Relaxed surfaces of ZnIn2SnP4 (I-42m)

Miller indices refer to the conventional cell with roughly a = 5.8 Å, c = 11.6 Å. A slab's termination, or an adsorbate's site, needn't be the most stable one. Unless it was free, the lattice is the bulk crystal's, which may come from another functional.

A (102) slab (10 In, 20 P, 5 Sn and 5 Zn atoms), relaxed in r2SCAN+rVV10:
40
Lattice="5.7552 0 0 0 16.3015 0 0 0 22.6744" pbc="T T F"
P 1.453 12.132 6.946
P 1.439 4.015 7.035
P 1.274 0.027 7.123
P 1.344 8.226 7.073
Zn 2.537 10.194 7.636
In 2.58 14.22 7.638
In 2.61 6.168 7.685
Sn 2.618 1.953 7.76
P 4.358 10.194 9.135
In 0.162 12.222 9.124
Sn 0.109 8.184 9.244
In 0.101 4.072 9.266
P 4.499 14.357 9.28
Zn 0.16 16.266 9.289
P 4.515 1.915 9.353
P 4.392 6.131 9.429
P 1.581 4.15 11.35
Zn 2.948 6.119 11.337
P 1.581 8.088 11.324
In 2.979 10.226 11.255
Sn 3.026 14.27 11.337
P 1.464 16.273 11.3
In 2.979 2.012 11.42
P 1.464 12.266 11.375
P 4.392 6.106 13.245
P 4.515 10.323 13.322
Sn 0.109 4.054 13.431
In 0.101 8.165 13.408
Zn 0.16 12.273 13.385
P 4.499 14.183 13.395
In 0.162 0.016 13.55
P 4.358 2.044 13.539
Sn 2.618 10.284 14.914
Zn 2.537 2.044 15.039
In 2.61 6.069 14.99
In 2.58 14.319 15.036
P 1.344 4.012 15.602
P 1.439 8.223 15.64
P 1.274 12.211 15.552
P 1.453 0.106 15.728

A (101) slab (18 In, 36 P, 9 Sn and 9 Zn atoms), relaxed in r2SCAN+rVV10 with the first 36 atoms held:
72
Lattice="7.0621 0 0 -0.0269 15.7673 0 0 0 30.4149" pbc="T T F"
In 3.531 4.727 11.656
In 5.876 9.982 11.656
In 1.159 15.238 11.656
P 6.963 1.556 12.321
P 2.246 6.811 12.321
P 4.591 12.067 12.321
Zn 4.717 1.046 12.944
Zn 0 6.302 12.944
Zn 2.345 11.558 12.944
P 3.596 3.058 13.567
P 5.941 8.314 13.567
P 1.224 13.569 13.567
In 1.186 2.622 14.231
In 3.531 7.878 14.231
In 5.876 13.133 14.231
P -0.004 4.792 14.791
P 2.341 10.048 14.791
P 4.686 15.304 14.791
Sn 4.717 4.197 15.519
Sn 0 9.453 15.519
Sn 2.345 14.709 15.519
P 1.251 1.081 16.247
P 3.596 6.337 16.247
P 5.941 11.593 16.247
In 5.903 0.517 16.807
In 1.186 5.773 16.807
In 3.531 11.029 16.807
P 4.618 2.602 17.471
P 6.963 7.858 17.471
P 2.246 13.114 17.471
Zn 2.372 2.093 18.094
Zn 4.717 7.348 18.094
Zn 0 12.604 18.094
P 1.251 4.104 18.718
P 3.596 9.36 18.718
P 5.941 14.616 18.718
P 2.516 15.424 7.441
P 6.159 2.129 8.148
P 3.319 13.466 8.064
P 1.31 7.528 8.248
Zn 0.44 0.209 8.295
Zn 1.943 5.44 8.698
In 3.861 1.303 8.885
In 1.475 12.367 9.386
In 6.194 7.137 9.472
P 4.724 9.146 9.502
P 2.449 3.491 9.659
P 6.876 14.209 9.704
Sn 0.001 3.03 10.279
Sn 2.476 8.404 10.348
Sn 4.514 13.722 10.39
P 5.973 5.221 11.071
P 1.26 10.519 11.072
P 3.587 0.129 11.157
In 5.938 3.692 19.4
In 3.511 14.243 19.357
In 1.257 8.733 19.505
P 4.727 5.86 19.934
P 7.03 10.995 19.857
P 2.274 0.616 20.01
Sn 6.933 0.117 20.707
Sn 2.422 5.12 20.719
Sn 4.712 10.322 20.762
P 3.466 12.525 21.31
In 3.43 2.439 21.352
P 5.95 2.28 21.562
P 1.409 7.246 21.647
In 0.954 12.406 21.64
In 5.951 7.26 21.669
Zn 5.099 13.537 22.429
P 0.034 14.423 22.836
P 4.989 9.185 22.873
